Relaxed point defects in Cu7BiSc6O14 (R-3)

Each is one defect in a periodic cell, named by the atoms that it adds and removes. Nearby atoms may have rearranged, and its site needn't be the most stable one. Unless it was free, the lattice is the bulk crystal's, which may come from another functional.

O in place of one Cu atom (Bi4Cu27O57Sc24, charge -2, atomic moments summing to 1 μB), loosely relaxed in r2SCAN:
112
Lattice="0 10.0216 5.6952 8.679 -5.0108 5.6952 8.679 5.0108 -5.6952" pbc="T T T"
O 8.669 5.107 -3.852
Sc 6.851 4.782 -2.883
Sc 9.87 3.682 -2.818
Sc 9.313 6.979 -2.756
Bi 4.374 2.519 -2.482
O 11.134 2.208 -1.862
O 8.035 3.308 -1.818
O 5.083 4.658 -1.759
O 10.505 5.421 -1.796
O 7.446 6.54 -1.843
O 10.13 8.486 -1.738
Cu 14.268 1.129 -0.075
Cu 2.235 2.046 0.033
Cu 11.265 2.322 -0.038
Cu 8.033 3.264 0.008
Cu 13.432 4.343 -0.006
Cu 10.654 5.384 0.021
Cu 7.36 6.51 -0.016
Cu 4.344 7.44 0.003
Cu 12.934 7.571 0.026
Cu 10.057 8.604 0.046
Cu 6.69 9.7 0.049
Cu 5.055 4.534 0.062
Cu 9.322 11.895 0.075
Cu 5.792 0.876 0.162
O 2.831 -0.773 1.714
O 2.128 5.445 1.705
O 14.287 1.146 1.753
O 2.448 2.216 1.827
O 11.198 2.214 1.783
O 8.033 3.106 1.822
O 16.747 3.236 1.764
O 10.671 5.412 1.843
O 7.364 6.541 1.814
O 4.361 7.526 1.844
O 12.28 10.415 1.784
O 11.828 -1.071 1.85
O 8.668 -0.037 1.91
O 5.024 4.264 1.863
O 13.592 4.357 1.852
O 13.021 7.526 1.87
O 9.905 8.649 1.864
O 6.842 9.73 1.863
O 9.314 11.833 1.908
O 6.272 12.927 1.914
O 5.613 1.007 1.979
Sc 12.441 0.797 2.747
Sc 9.919 -1.468 2.766
Sc 3.661 0.808 2.85
Sc 9.312 1.723 2.835
Sc 3.063 3.983 2.845
Sc 5.528 6.078 2.845
Sc 11.198 7.225 2.831
Sc 8.055 8.301 2.824
Sc 6.206 2.779 2.939
Sc 14.916 2.985 2.872
Sc 11.834 3.951 2.894
Sc 2.425 7.112 2.901
Sc 4.993 9.256 2.861
Sc 13.658 9.278 2.881
Sc 10.531 10.378 2.933
Sc 7.497 11.473 2.898
Bi 8.68 5.006 2.995
Sc 14.244 6.09 2.973
Sc 6.845 -0.366 3.257
O 8.226 -1.967 3.829
O 4.725 -0.708 3.816
O 10.639 0.321 3.795
O 13.041 2.511 3.849
O 3.131 8.967 3.818
O 14.279 11.127 3.788
O 10.891 -2.963 3.915
O 7.575 1.478 3.943
O 4.335 2.512 3.883
O 10.097 3.372 3.938
O 3.724 5.741 3.873
O 12.327 5.773 3.924
O 9.369 7.065 3.887
O 6.232 7.847 3.868
O 11.802 8.961 3.915
O 8.693 10.039 3.925
O 6.59 4.613 3.962
O 15.207 4.626 3.965
O 0.716 7.035 3.984
O 14.845 7.901 3.96
O 5.813 10.854 4.03
O 6.672 -0.71 5.403
Cu 7.91 -2.392 5.637
Cu 11.121 0.456 5.58
Cu 2.919 9.168 5.608
Cu 8.698 -4.862 5.703
Cu 10.052 3.45 5.744
Cu 3.676 5.46 5.669
Cu 9.342 6.969 5.683
Cu 6.45 7.986 5.684
Cu 11.846 8.873 5.725
Cu 6.668 4.641 5.771
Cu 12.422 5.768 5.752
Cu 14.84 7.901 5.782
Cu 8.605 9.918 5.767
Bi 8.315 0.291 6.383
O 7.219 1.624 7.54
O 9.875 3.527 7.542
O 9.362 6.733 7.465
O 6.514 8.016 7.514
O 6.818 4.631 7.578
O 12.441 5.706 7.585
Bi 4.324 7.568 8.149
Sc 10.527 5.305 8.497
Sc 7.499 6.415 8.468
Sc 8.065 3.165 8.684
O 8.689 5.022 9.562

O in place of one Sc atom (Bi4Cu28O57Sc23, charge -3), loosely relaxed in r2SCAN:
112
Lattice="0 10.0216 5.6952 8.679 -5.0108 5.6952 8.679 5.0108 -5.6952" pbc="T T T"
O 8.696 5.046 -3.893
Sc 6.843 4.734 -2.877
Sc 9.313 6.764 -2.852
Bi 4.559 2.443 -2.658
Sc 9.773 3.566 -2.735
Bi 8.642 10.012 -2.506
O 7.436 6.6 -1.885
O 11.154 2.157 -1.775
O 10.538 5.388 -1.821
O 8.069 3.723 -1.658
O 5.049 4.62 -1.738
O 10.131 8.362 -1.733
Cu 9.705 12.136 -0.169
Cu 7.234 6.628 -0.067
Cu 14.188 1.092 -0.042
Cu 2.307 2.068 0.019
Cu 11.248 2.159 0.04
Cu 7.956 3.213 0.041
Cu 13.521 4.234 -0.031
Cu 10.777 5.472 -0.03
Cu 4.402 7.485 -0.021
Cu 12.925 7.549 0.03
Cu 6.503 9.45 0.019
Cu 5.534 0.873 0.148
Cu 5.055 4.514 0.069
Cu 10.076 8.444 0.08
O 10.133 11.98 1.551
O 2.908 -0.763 1.748
O 6.149 13.203 1.717
O 14.19 1.156 1.78
O 2.479 2.181 1.828
O 7.92 2.829 1.803
O 13.598 4.306 1.786
O 10.84 5.466 1.776
O 7.2 6.6 1.754
O 4.304 7.448 1.812
O 6.69 9.448 1.79
O 12.315 10.374 1.757
O 11.7 -0.992 1.867
O 11.131 2.167 1.861
O 16.739 3.221 1.857
O 4.981 4.257 1.874
O 1.856 5.35 1.85
O 12.989 7.523 1.86
O 9.889 8.576 1.876
O 8.67 -0.027 1.959
O 5.565 1.039 1.954
O 8.902 11.725 2.381
Bi 8.653 5.021 2.515
Sc 2.475 7.207 2.732
Sc 12.386 0.731 2.832
Sc 14.816 2.863 2.775
Sc 3.122 3.923 2.813
Sc 14.174 6.098 2.818
Sc 4.989 9.26 2.844
Sc 9.928 -1.461 2.863
Sc 6.835 -0.365 2.948
Sc 3.681 0.746 2.886
Sc 9.298 1.73 2.903
Sc 6.177 2.804 2.916
Sc 11.799 3.944 2.872
Sc 5.524 6.084 2.889
Sc 11.146 7.214 2.927
Sc 7.98 8.346 2.859
Sc 13.615 9.285 2.893
Sc 10.407 10.351 2.972
O 4.924 -0.717 3.846
O 12.997 2.527 3.84
O 9.954 3.534 3.821
O 3.641 5.732 3.827
O 9.278 6.754 3.82
O 0.658 7.124 3.79
O 14.888 7.855 3.813
O 3.031 8.918 3.803
O 14.279 11.075 3.826
O 10.917 -2.95 3.91
O 8.062 -1.809 3.925
O 10.546 0.333 3.901
O 4.324 2.527 3.893
O 6.768 4.628 3.857
O 15.14 4.611 3.907
O 12.372 5.744 3.885
O 6.155 7.789 3.896
O 11.811 8.936 3.927
O 7.443 1.407 3.951
O 8.879 9.64 4.084
O 5.514 10.74 4.071
Cu 9.895 3.621 5.63
Cu 3.614 5.493 5.637
Cu 14.785 8.02 5.63
Cu 2.937 9.145 5.621
Cu 8.117 -1.765 5.738
Cu 10.49 0.304 5.721
Cu 6.855 4.712 5.679
Cu 12.41 5.696 5.7
Cu 9.233 6.784 5.659
Cu 6.385 7.894 5.688
Cu 11.824 8.963 5.747
Cu 0.064 10.027 5.666
Cu 7.446 1.386 5.756
Cu 8.746 9.803 5.846
O 9.883 3.622 7.436
O 6.79 4.714 7.505
O 12.383 5.646 7.517
O 9.29 6.795 7.496
O 6.482 7.956 7.494
O 7.375 1.441 7.564
Bi 4.239 7.501 8.204
Sc 8.015 3.29 8.432
Sc 10.528 5.363 8.501
Sc 7.467 6.462 8.567
O 8.657 5.005 9.52

O in place of one Sc atom (Bi4Cu28O57Sc23, charge -5), loosely relaxed in r2SCAN:
112
Lattice="0 10.0216 5.6952 8.679 -5.0108 5.6952 8.679 5.0108 -5.6952" pbc="T T T"
O 8.675 5.038 -3.888
Sc 9.906 3.566 -2.956
Sc 9.329 6.706 -2.876
Bi 8.668 9.967 -2.555
Sc 6.893 4.54 -2.475
Bi 4.747 2.432 -2.394
O 11.212 2.128 -1.856
O 10.657 5.402 -1.903
O 7.46 6.547 -1.874
O 4.892 4.864 -1.777
O 10.152 8.347 -1.773
O 8.51 3.687 -1.64
O 6.157 2.962 -0.838
Cu 14.254 1.055 -0.102
Cu 13.585 4.27 -0.067
Cu 10.812 5.418 -0.098
Cu 7.232 6.648 -0.07
Cu 4.406 7.392 -0.079
Cu 2.295 2.081 -0.014
Cu 11.193 2.212 -0.032
Cu 8.098 3.128 0.029
Cu 5.017 4.541 0.047
Cu 12.947 7.48 -0.008
Cu 10.115 8.43 0.038
Cu 6.57 9.426 -0.036
Cu 9.564 11.991 -0.023
Cu 5.749 0.838 0.102
O 2.991 -0.808 1.665
O 14.2 1.179 1.695
O 10.852 5.463 1.718
O 7.217 6.59 1.745
O 6.735 9.424 1.732
O 12.336 10.372 1.728
O 9.675 11.831 1.742
O 11.648 -0.964 1.764
O 2.501 2.161 1.784
O 11.089 2.237 1.794
O 7.93 2.845 1.832
O 16.76 3.169 1.818
O 13.63 4.313 1.756
O 1.871 5.324 1.801
O 4.286 7.373 1.764
O 13.034 7.5 1.825
O 9.898 8.544 1.836
O 8.691 -0.016 1.877
O 5.645 1.046 1.925
O 5.007 4.235 1.885
O 6.271 13.194 1.852
Bi 8.673 4.994 2.46
Sc 12.385 0.742 2.645
Sc 14.823 2.793 2.732
Sc 2.465 7.17 2.733
Sc 4.956 9.206 2.692
Sc 9.983 -1.465 2.802
Sc 3.747 0.739 2.795
Sc 3.149 3.9 2.758
Sc 11.81 3.944 2.84
Sc 14.198 6.076 2.825
Sc 6.884 -0.368 2.884
Sc 9.316 1.729 2.889
Sc 6.202 2.795 2.921
Sc 5.532 6.056 2.864
Sc 11.153 7.197 2.872
Sc 7.982 8.349 2.862
Sc 13.648 9.247 2.864
Sc 10.444 10.363 2.877
O 3.025 8.863 3.749
O 4.973 -0.729 3.803
O 10.541 0.331 3.839
O 12.997 2.56 3.779
O 9.97 3.543 3.826
O 3.639 5.699 3.807
O 12.381 5.751 3.848
O 9.298 6.778 3.792
O 14.316 11.043 3.77
O 10.882 -2.972 3.889
O 8.087 -1.816 3.874
O 4.333 2.492 3.859
O 6.796 4.622 3.859
O 15.175 4.574 3.862
O 0.697 7.062 3.877
O 6.168 7.758 3.851
O 14.878 7.843 3.891
O 11.831 8.914 3.857
O 7.474 1.376 3.956
O 8.843 9.813 3.953
O 5.431 10.505 4.05
Cu 9.851 3.595 5.642
Cu 3.611 5.5 5.616
Cu 9.259 6.749 5.624
Cu 6.427 7.923 5.637
Cu 2.957 9.058 5.555
Cu 8.674 -4.98 5.674
Cu 8.154 -1.812 5.691
Cu 10.556 0.295 5.661
Cu 6.917 4.655 5.686
Cu 12.371 5.7 5.665
Cu 14.857 8.056 5.739
Cu 11.782 8.97 5.671
Cu 8.674 9.946 5.736
Cu 7.448 1.383 5.763
O 6.546 7.923 7.45
O 9.842 3.559 7.454
O 6.831 4.65 7.511
O 12.339 5.543 7.453
O 9.306 6.763 7.456
O 7.384 1.46 7.578
Bi 4.321 7.475 8.177
Sc 8.041 3.26 8.54
Sc 10.572 5.35 8.47
Sc 7.519 6.438 8.54
O 8.671 4.998 9.531

O in place of one Sc atom (Bi4Cu28O57Sc23, charge -2, atomic moments summing to 1 μB), relaxed in r2SCAN:
112
Lattice="0 10.0216 5.6952 8.679 -5.0108 5.6952 8.679 5.0108 -5.6952" pbc="T T T"
O 8.696 5.041 -3.897
Sc 6.844 4.733 -2.88
Sc 9.318 6.761 -2.855
Bi 4.559 2.441 -2.667
Sc 9.778 3.566 -2.737
Bi 8.647 10.012 -2.506
O 7.431 6.601 -1.895
O 11.149 2.154 -1.77
O 10.535 5.386 -1.819
O 8.068 3.713 -1.667
O 5.048 4.608 -1.733
O 10.134 8.358 -1.737
Cu 9.752 12.181 -0.179
Cu 7.2 6.649 -0.087
Cu 14.168 1.097 -0.038
Cu 2.335 2.05 0.029
Cu 11.237 2.166 0.048
Cu 7.954 3.176 0.021
Cu 13.524 4.235 -0.028
Cu 10.778 5.477 -0.03
Cu 4.413 7.48 -0.022
Cu 12.933 7.555 0.029
Cu 6.499 9.431 0.02
Cu 5.058 4.502 0.072
Cu 10.09 8.426 0.076
Cu 5.533 0.881 0.154
O 10.156 11.989 1.544
O 2.916 -0.757 1.743
O 7.196 6.605 1.734
O 6.141 13.203 1.712
O 14.183 1.151 1.782
O 2.485 2.18 1.834
O 7.924 2.827 1.795
O 13.596 4.31 1.789
O 10.835 5.468 1.778
O 4.308 7.451 1.807
O 6.686 9.45 1.784
O 12.314 10.371 1.755
O 11.692 -0.993 1.876
O 8.672 -0.037 1.949
O 11.129 2.168 1.867
O 16.74 3.227 1.86
O 4.989 4.258 1.875
O 1.85 5.346 1.853
O 12.986 7.523 1.861
O 9.885 8.574 1.871
O 5.565 1.038 1.958
O 8.916 11.729 2.347
Bi 8.653 5.023 2.518
Sc 2.474 7.208 2.721
Sc 12.382 0.735 2.839
Sc 14.812 2.864 2.76
Sc 3.127 3.922 2.818
Sc 14.174 6.101 2.817
Sc 9.922 -1.462 2.886
Sc 3.682 0.748 2.899
Sc 9.297 1.726 2.905
Sc 6.183 2.801 2.923
Sc 11.798 3.945 2.869
Sc 5.523 6.083 2.893
Sc 11.146 7.214 2.926
Sc 7.98 8.341 2.854
Sc 4.986 9.256 2.858
Sc 13.612 9.284 2.897
Sc 6.835 -0.369 2.953
Sc 10.414 10.352 2.959
O 4.925 -0.721 3.849
O 12.998 2.527 3.844
O 9.946 3.544 3.815
O 3.641 5.738 3.825
O 9.271 6.762 3.827
O 0.666 7.129 3.788
O 14.889 7.854 3.814
O 3.034 8.923 3.803
O 14.27 11.077 3.831
O 10.921 -2.96 3.921
O 8.055 -1.813 3.93
O 10.545 0.331 3.906
O 4.33 2.531 3.895
O 6.775 4.634 3.86
O 15.138 4.605 3.913
O 12.373 5.746 3.892
O 6.16 7.788 3.893
O 11.8 8.94 3.937
O 7.446 1.403 3.95
O 8.87 9.652 4.077
O 5.521 10.744 4.079
Cu 9.902 3.639 5.624
Cu 3.615 5.504 5.635
Cu 14.781 8.028 5.625
Cu 2.944 9.148 5.618
Cu 8.095 -1.763 5.742
Cu 10.484 0.307 5.724
Cu 6.849 4.716 5.685
Cu 12.428 5.701 5.704
Cu 9.24 6.835 5.669
Cu 6.39 7.872 5.683
Cu 0.06 9.996 5.663
Cu 7.444 1.374 5.756
Cu 11.771 8.99 5.755
Cu 8.752 9.752 5.841
O 9.885 3.628 7.428
O 6.785 4.714 7.51
O 12.387 5.64 7.518
O 9.292 6.804 7.504
O 6.483 7.952 7.49
O 7.38 1.434 7.566
Bi 4.239 7.502 8.213
Sc 8.015 3.291 8.428
Sc 10.52 5.364 8.497
Sc 7.463 6.457 8.574
O 8.656 4.999 9.519

O in place of one Sc atom (Bi4Cu28O57Sc23, charge -4, atomic moments summing to 1 μB), loosely relaxed in r2SCAN:
112
Lattice="0 10.0216 5.6952 8.679 -5.0108 5.6952 8.679 5.0108 -5.6952" pbc="T T T"
O 8.656 5.041 -3.881
Sc 9.889 3.549 -2.956
Sc 9.331 6.719 -2.879
Sc 6.881 4.574 -2.565
Bi 8.674 9.98 -2.569
Bi 4.704 2.433 -2.424
O 10.619 5.379 -1.894
O 7.465 6.541 -1.874
O 11.198 2.135 -1.847
O 4.892 4.846 -1.779
O 10.144 8.35 -1.764
O 8.398 3.546 -1.72
O 6.08 3.049 -0.674
Cu 14.256 1.051 -0.092
Cu 7.973 2.879 -0.081
Cu 13.588 4.268 -0.062
Cu 10.825 5.427 -0.094
Cu 7.283 6.659 -0.069
Cu 4.399 7.424 -0.076
Cu 2.289 2.078 -0.005
Cu 11.198 2.211 -0.029
Cu 4.976 4.525 0.02
Cu 12.949 7.481 -0.007
Cu 10.104 8.421 0.048
Cu 6.574 9.431 -0.038
Cu 9.593 12 -0.034
Cu 5.754 0.817 0.103
O 2.982 -0.802 1.669
O 14.225 1.151 1.717
O 10.851 5.46 1.72
O 7.213 6.586 1.742
O 6.74 9.422 1.729
O 12.341 10.371 1.734
O 9.707 11.826 1.729
O 11.68 -0.991 1.792
O 2.502 2.163 1.795
O 11.093 2.239 1.793
O 7.943 2.844 1.779
O 16.757 3.17 1.817
O 13.629 4.306 1.76
O 1.893 5.33 1.794
O 4.303 7.379 1.76
O 13.03 7.499 1.828
O 9.904 8.54 1.848
O 6.223 13.179 1.841
O 8.693 -0.019 1.877
O 5.629 1.03 1.923
O 4.99 4.258 1.864
Bi 8.669 5.011 2.483
Sc 12.377 0.748 2.643
Sc 14.829 2.804 2.733
Sc 2.474 7.177 2.735
Sc 4.978 9.22 2.707
Sc 9.976 -1.461 2.807
Sc 3.734 0.731 2.817
Sc 3.141 3.901 2.783
Sc 11.812 3.952 2.846
Sc 14.201 6.079 2.823
Sc 6.883 -0.369 2.895
Sc 9.31 1.732 2.877
Sc 6.2 2.79 2.883
Sc 5.539 6.067 2.889
Sc 11.16 7.197 2.883
Sc 7.989 8.353 2.858
Sc 13.651 9.253 2.867
Sc 10.455 10.36 2.883
O 3.049 8.88 3.746
O 4.97 -0.726 3.81
O 10.546 0.341 3.836
O 12.998 2.554 3.783
O 9.956 3.547 3.82
O 6.801 4.606 3.846
O 3.648 5.705 3.813
O 9.29 6.766 3.797
O 14.317 11.047 3.78
O 10.894 -2.966 3.895
O 8.091 -1.812 3.877
O 7.473 1.399 3.938
O 4.344 2.497 3.857
O 15.187 4.578 3.859
O 12.383 5.745 3.864
O 0.707 7.068 3.868
O 6.172 7.772 3.858
O 14.888 7.842 3.88
O 11.839 8.909 3.877
O 8.849 9.812 3.955
O 5.501 10.558 4.029
Cu 9.849 3.596 5.638
Cu 3.612 5.496 5.622
Cu 9.255 6.763 5.631
Cu 6.436 7.923 5.645
Cu 2.955 9.062 5.557
Cu 8.675 -4.965 5.677
Cu 8.16 -1.809 5.691
Cu 10.557 0.308 5.658
Cu 7.487 1.415 5.747
Cu 6.911 4.633 5.678
Cu 12.374 5.71 5.685
Cu 14.839 8.058 5.723
Cu 11.841 8.934 5.697
Cu 8.677 9.951 5.736
O 9.861 3.573 7.45
O 6.835 4.654 7.507
O 12.376 5.612 7.49
O 9.311 6.771 7.461
O 6.539 7.927 7.458
O 7.389 1.467 7.564
Bi 4.313 7.474 8.18
Sc 8.049 3.266 8.531
Sc 10.567 5.354 8.474
Sc 7.515 6.44 8.542
O 8.679 5.005 9.532

O in place of one Bi atom (Bi3Cu28O57Sc24, charge -3), loosely relaxed in r2SCAN:
112
Lattice="0 10.0216 5.6952 8.679 -5.0108 5.6952 8.679 5.0108 -5.6952" pbc="T T T"
O 8.683 5.052 -3.875
Sc 9.881 3.599 -2.894
Sc 6.819 4.722 -2.928
Sc 9.309 6.774 -2.766
Bi 4.334 2.522 -2.494
O 8.031 3.251 -2.006
O 11.023 2.142 -1.833
O 5.067 4.626 -1.769
O 10.519 5.338 -1.827
O 7.446 6.43 -1.832
O 9.969 8.582 -1.841
Cu 7.954 2.928 -0.256
Cu 14.312 1.085 -0.009
Cu 11.097 2.191 -0.009
Cu 13.649 4.37 0.039
Cu 5.043 4.538 0.047
Cu 10.699 5.35 -0.013
Cu 7.308 6.519 -0.015
Cu 4.345 7.446 0.006
Cu 9.979 8.637 -0.011
Cu 6.858 9.64 -0.05
Cu 9.33 11.742 -0.022
Cu 5.724 0.873 0.057
Cu 2.238 2.118 0.09
O 7.798 2.513 1.466
O 2.931 -0.84 1.759
O 8.695 -0.023 1.834
O 14.222 1.103 1.8
O 11.145 2.188 1.807
O 16.66 2.926 1.77
O 5.001 4.285 1.843
O 2.183 5.45 1.758
O 10.844 5.424 1.765
O 7.244 6.645 1.761
O 4.331 7.538 1.843
O 9.924 8.594 1.81
O 6.832 9.681 1.768
O 12.319 10.492 1.814
O 9.351 11.781 1.799
O 11.76 -1.046 1.884
O 5.517 1.039 1.863
O 2.466 2.203 1.895
O 13.681 4.298 1.862
O 13.017 7.531 1.878
O 6.189 12.895 1.862
O 8.216 3.65 2.358
Sc 9.871 -1.39 2.829
Sc 6.858 -0.27 2.838
Sc 12.357 0.804 2.829
Sc 8.085 8.124 2.824
Sc 5.023 9.263 2.791
Sc 7.493 11.394 2.75
Sc 3.727 0.794 2.887
Sc 9.309 1.923 2.911
Sc 14.839 2.849 2.874
Sc 6.281 2.972 2.933
Sc 3.193 3.973 2.887
Sc 11.711 3.988 2.88
Sc 5.665 6.075 2.872
Sc 14.181 6.095 2.865
Sc 11.078 7.091 2.856
Sc 2.549 7.199 2.886
Sc 13.615 9.243 2.912
Sc 10.506 10.296 2.898
O 10.548 0.349 3.839
O 15.469 4.648 3.824
O 3.14 9.001 3.842
O 8.665 10.035 3.839
O 8.036 -1.764 3.858
O 4.994 -0.599 3.906
O 7.454 1.434 3.882
O 4.344 2.522 3.894
O 13.053 2.505 3.859
O 3.678 5.768 3.89
O 12.404 5.752 3.921
O 0.637 6.845 3.855
O 9.38 7.063 3.934
O 6.201 7.898 3.855
O 14.857 7.851 3.927
O 11.789 8.958 3.923
O 5.816 10.867 3.928
O 14.33 11.048 3.874
O 10.829 -2.917 3.974
O 10.259 3.302 4.06
O 6.388 4.648 4.064
Cu 10.777 0.457 5.643
Cu 3.03 9.115 5.65
Cu 8.682 -4.907 5.693
Cu 8.014 -2.018 5.656
Cu 7.301 1.617 5.675
Cu 4.374 2.535 5.735
Cu 3.643 5.568 5.694
Cu 12.384 5.79 5.741
Cu 9.364 6.945 5.713
Cu 14.8 7.847 5.738
Cu 6.34 7.994 5.659
Cu 11.78 8.899 5.75
Cu 8.613 9.982 5.683
Cu 10.061 3.47 5.811
Cu 6.599 4.603 5.82
O 7.231 1.69 7.484
O 9.311 6.792 7.53
O 6.444 7.944 7.469
O 9.879 3.583 7.616
O 6.812 4.673 7.623
O 12.392 5.719 7.572
Bi 8.693 0.009 8.245
Bi 4.34 7.541 8.396
Sc 10.515 5.365 8.519
Sc 7.483 6.459 8.539
Sc 8.021 3.266 8.618
O 8.676 5.034 9.569

O in place of one Bi atom (Bi3Cu28O57Sc24, charge -2, atomic moments summing to 1 μB), loosely relaxed in r2SCAN:
112
Lattice="0 10.0216 5.6952 8.679 -5.0108 5.6952 8.679 5.0108 -5.6952" pbc="T T T"
O 8.683 5.053 -3.871
Sc 9.882 3.598 -2.894
Sc 6.816 4.72 -2.933
Sc 9.31 6.778 -2.772
Bi 4.338 2.522 -2.501
O 8.03 3.251 -2.004
O 11.026 2.144 -1.827
O 5.066 4.627 -1.767
O 10.519 5.34 -1.824
O 7.44 6.437 -1.837
O 9.974 8.582 -1.831
Cu 7.953 2.923 -0.256
Cu 6.847 9.636 -0.052
Cu 14.314 1.09 -0.012
Cu 11.089 2.198 -0.005
Cu 13.646 4.351 0.026
Cu 5.037 4.545 0.047
Cu 10.703 5.356 -0.013
Cu 7.268 6.558 -0.027
Cu 4.343 7.446 0.008
Cu 9.979 8.663 -0.004
Cu 9.328 11.743 -0.014
Cu 5.72 0.876 0.059
Cu 2.243 2.115 0.089
O 7.806 2.507 1.466
O 7.232 6.652 1.749
O 2.931 -0.84 1.756
O 8.699 -0.026 1.828
O 14.22 1.102 1.796
O 11.143 2.192 1.809
O 16.664 2.934 1.771
O 5.003 4.288 1.842
O 10.845 5.429 1.763
O 2.182 5.45 1.76
O 4.329 7.534 1.844
O 9.923 8.597 1.813
O 6.831 9.681 1.764
O 12.323 10.482 1.812
O 9.35 11.779 1.806
O 11.755 -1.045 1.883
O 5.521 1.041 1.863
O 2.467 2.204 1.894
O 13.677 4.301 1.85
O 13.02 7.536 1.872
O 6.191 12.895 1.857
O 8.213 3.647 2.357
Sc 7.487 11.396 2.748
Sc 9.871 -1.39 2.84
Sc 6.862 -0.272 2.839
Sc 12.36 0.803 2.826
Sc 8.079 8.129 2.814
Sc 5.024 9.265 2.793
Sc 3.723 0.793 2.88
Sc 9.31 1.918 2.913
Sc 14.835 2.85 2.859
Sc 6.281 2.962 2.921
Sc 3.191 3.969 2.882
Sc 11.716 3.991 2.879
Sc 5.663 6.074 2.876
Sc 14.182 6.093 2.863
Sc 11.081 7.095 2.857
Sc 2.548 7.194 2.9
Sc 13.611 9.245 2.929
Sc 10.511 10.302 2.897
O 10.552 0.35 3.843
O 15.46 4.646 3.822
O 3.143 8.998 3.841
O 8.665 10.034 3.841
O 8.034 -1.765 3.86
O 4.993 -0.605 3.896
O 7.457 1.433 3.885
O 4.348 2.52 3.897
O 13.053 2.506 3.862
O 3.684 5.761 3.892
O 12.401 5.757 3.923
O 0.637 6.85 3.865
O 9.375 7.069 3.934
O 14.858 7.848 3.926
O 6.204 7.896 3.855
O 11.784 8.953 3.927
O 5.814 10.867 3.931
O 14.33 11.052 3.871
O 10.832 -2.919 3.973
O 10.264 3.3 4.065
O 6.385 4.638 4.071
Cu 10.777 0.463 5.646
Cu 3.03 9.112 5.648
Cu 8.683 -4.905 5.697
Cu 8.017 -2.018 5.657
Cu 7.324 1.612 5.678
Cu 4.39 2.547 5.733
Cu 3.656 5.563 5.695
Cu 12.38 5.792 5.742
Cu 9.354 6.962 5.71
Cu 14.804 7.84 5.736
Cu 6.367 8.007 5.653
Cu 8.616 9.979 5.681
Cu 10.108 3.424 5.822
Cu 6.539 4.581 5.829
Cu 11.779 8.9 5.751
O 7.236 1.691 7.483
O 9.312 6.793 7.523
O 6.452 7.943 7.463
O 9.885 3.577 7.616
O 6.805 4.67 7.622
O 12.387 5.716 7.57
Bi 8.697 0.013 8.26
Bi 4.334 7.535 8.385
Sc 10.514 5.361 8.526
Sc 7.485 6.458 8.546
Sc 8.025 3.264 8.625
O 8.675 5.033 9.57

Cu in place of one O atom (Bi4Cu29O55Sc24, charge +1), loosely relaxed in r2SCAN:
112
Lattice="0 10.0216 5.6952 8.679 -5.0108 5.6952 8.679 5.0108 -5.6952" pbc="T T T"
O 8.673 5.032 -3.852
Sc 9.87 3.587 -2.892
Bi 4.355 2.529 -2.815
Sc 6.852 4.7 -2.825
Sc 9.312 6.796 -2.817
Bi 13.023 2.528 -2.508
O 8.043 3.237 -1.863
O 10.539 5.349 -1.866
O 10.843 2.079 -1.781
O 5.015 4.5 -1.758
O 7.451 6.473 -1.827
O 10.003 8.513 -1.833
Cu 10.647 5.456 -0.051
Cu 17.297 0.037 0.019
Cu 8.688 0.063 -0.033
Cu 5.683 1.019 0.022
Cu 10.922 2.045 0.028
Cu 2.383 2.138 0.03
Cu 8.021 3.114 -0.05
Cu 7.345 6.584 -0.012
Cu 4.362 7.519 0.019
Cu 12.803 7.477 -0.015
Cu 9.952 8.558 -0.016
Cu 6.789 9.645 0.023
Cu 9.259 11.867 -0.038
Cu 14.407 0.875 0.062
Cu 4.995 4.398 0.06
Cu 13.806 4.655 0.109
O 11.661 -0.93 1.767
O 8.67 -0.014 1.796
O 5.552 1.088 1.83
O 2.47 2.177 1.84
O 11.155 2.16 1.828
O 7.968 3.036 1.769
O 16.648 3.014 1.758
O 2.077 5.44 1.761
O 10.746 5.424 1.761
O 7.275 6.616 1.804
O 13.084 7.48 1.831
O 9.893 8.586 1.807
O 6.816 9.681 1.842
O 9.31 11.803 1.778
O 6.375 12.944 1.775
O 3.088 -1.055 1.869
O 14.229 1.063 1.859
O 4.979 4.29 1.876
O 13.634 4.322 1.913
O 4.341 7.528 1.857
O 12.422 10.692 1.86
Sc 9.878 -1.422 2.805
Sc 6.828 -0.295 2.818
Sc 3.702 0.759 2.815
Sc 9.289 1.743 2.81
Sc 11.772 3.898 2.824
Bi 8.664 5.012 2.784
Sc 11.138 7.214 2.812
Sc 13.671 9.287 2.847
Sc 10.512 10.366 2.782
Sc 7.492 11.457 2.82
Sc 12.377 0.754 2.851
Sc 6.166 2.814 2.888
Sc 14.838 2.823 2.862
Sc 3.117 3.949 2.863
Sc 5.521 6.096 2.874
Sc 2.512 7.212 2.875
Sc 8.027 8.284 2.872
Sc 4.987 9.267 2.885
Sc 14.074 6.002 3.138
O 8.034 -1.761 3.83
O 10.513 0.328 3.842
O 7.497 1.415 3.834
O 0.633 6.965 3.84
O 14.949 7.788 3.809
O 11.813 8.953 3.812
O 8.695 10.037 3.828
O 10.959 -2.875 3.911
O 4.291 2.516 3.859
O 12.994 2.511 3.873
O 10.001 3.438 3.895
O 6.663 4.606 3.908
O 15.356 4.611 3.905
O 12.251 5.728 3.918
O 3.684 5.76 3.893
O 9.36 6.978 3.885
O 6.197 7.857 3.909
O 3.122 8.964 3.902
O 14.499 10.84 3.948
O 5.737 10.968 3.904
O 5.063 -0.391 3.974
Cu 8.017 -1.798 5.649
Cu 15.048 7.863 5.648
Cu 11.711 9.025 5.637
Cu 10.558 0.39 5.651
Cu 8 0.958 5.662
Cu 9.932 3.526 5.72
Cu 6.774 4.576 5.714
Cu 12.288 5.649 5.728
Cu 3.703 5.785 5.724
Cu 9.375 6.864 5.7
Cu 6.155 7.894 5.737
Cu 3.164 8.929 5.731
Cu 6.344 2.165 6.574
O 9.912 3.614 7.549
O 6.848 4.665 7.523
O 12.359 5.559 7.532
O 9.318 6.785 7.517
O 6.228 7.893 7.563
Bi 8.614 0.074 8.263
Sc 7.475 6.479 8.497
Sc 8.116 3.383 8.637
Sc 10.549 5.364 8.564
O 8.697 5.068 9.577
